Relaxed structures from a DFT study of the reaction Co(Cp)* → Co(cyclo[CCHCHCHCH])* + H* on Co/Si-terminated CoSi(100) precovered with 13.7 Si per nm²

They can include metastable forms and reference structures, such as a clean host or a free molecule. Learned potentials proposed many of the starting structures, and made any amorphous part.

A slab (Co48Si64), relaxed in rev-vdW-DF2 with the first 48 atoms held:
112
Lattice="12.4992 0 0 -3.1248 9.3744 0 0 0 27.5" pbc="T T F"
Co 0 2.219 6
Co 6.25 2.219 6
Co 3.125 5.344 6
Co 9.374 5.344 6
Co 0 8.469 6
Co 6.25 8.469 6
Si 0.983 0 6.055
Si 7.232 0 6.055
Si 4.107 3.125 6.055
Si 10.357 3.125 6.055
Si 0.983 6.25 6.055
Si 7.232 6.25 6.055
Si 4.687 0.58 6.874
Si 10.937 0.58 6.874
Co 2.468 1.562 6.929
Co 8.718 1.562 6.929
Si 1.562 3.704 6.874
Si 7.812 3.704 6.874
Co -0.657 4.687 6.929
Co 5.593 4.687 6.929
Si -1.562 6.829 6.874
Si 4.687 6.829 6.874
Co 2.468 7.812 6.929
Co 8.718 7.812 6.929
Co 4.687 2.468 8.21
Co 10.937 2.468 8.21
Co 1.562 5.593 8.21
Co 7.812 5.593 8.21
Co -1.562 8.718 8.21
Co 4.687 8.718 8.21
Si 0.58 1.562 8.264
Si 6.829 1.562 8.264
Si 3.704 4.687 8.264
Si 9.954 4.687 8.264
Si 0.58 7.812 8.264
Si 6.829 7.812 8.264
Co 5.344 0 9.138
Co 11.594 0 9.138
Si 3.125 0.983 9.084
Si 9.374 0.983 9.084
Co 2.219 3.125 9.138
Co 8.469 3.125 9.138
Si 0 4.107 9.084
Si 6.25 4.107 9.084
Co -0.906 6.25 9.138
Co 5.344 6.25 9.138
Si 3.125 7.232 9.084
Si 9.374 7.232 9.084
Co 0.011 2.22 10.406
Co 6.267 2.219 10.406
Co 3.123 5.333 10.437
Co 9.372 5.335 10.434
Co -0.005 8.46 10.431
Co 6.243 8.454 10.429
Si 0.986 0.013 10.505
Si 7.237 0.011 10.504
Si 4.119 3.125 10.472
Si 10.362 3.134 10.481
Si 0.98 6.242 10.485
Si 7.231 6.239 10.479
Si 4.695 0.583 11.262
Si 10.939 0.587 11.262
Si 1.557 3.688 11.296
Si 7.808 3.678 11.304
Co -0.651 4.704 11.348
Si 4.681 6.845 11.297
Si -1.572 6.855 11.294
Co 2.491 7.806 11.31
Co 8.738 7.798 11.308
Co 2.448 1.574 11.363
Co 8.695 1.57 11.374
Co 5.606 4.696 11.352
Co 4.722 2.449 12.584
Co 10.962 2.462 12.587
Si 3.735 4.613 12.688
Co 1.522 5.5 12.653
Co 7.805 5.492 12.659
Si 0.609 7.76 12.732
Si 6.844 7.756 12.717
Co 4.72 8.743 12.725
Co -1.531 8.772 12.727
Si 0.593 1.605 12.842
Si 9.993 4.639 12.751
Si 6.854 1.585 12.859
Co 8.47 9.266 13.423
Si 3.238 0.918 13.451
Si 9.488 0.919 13.461
Co -0.963 6.295 13.498
Co 5.285 6.285 13.548
Si 9.331 7.136 13.454
Si 3.082 7.179 13.461
Co 2.219 9.278 13.451
Si 6.186 4.037 13.588
Si -0.028 4.064 13.583
Co 2.265 3.083 13.689
Co 8.477 3.107 13.722
Si 2.716 5.228 14.831
Si 8.38 5.227 14.918
Si -0.857 7.924 15.123
Si 5.422 7.911 15.146
Si 0.459 0.114 15.196
Si 3.546 9.368 15.268
Si 7.389 9.299 15.524
Si 9.726 2.2 15.617
Si 3.46 2.256 15.613
Si -1.862 5.79 15.634
Si 1.121 9.31 15.559
Si 7.425 2.217 15.686
Si 1.153 2.37 15.69
Si -0.872 3.63 15.799
Si 6.145 5.702 15.759
Si 5.461 3.501 15.916
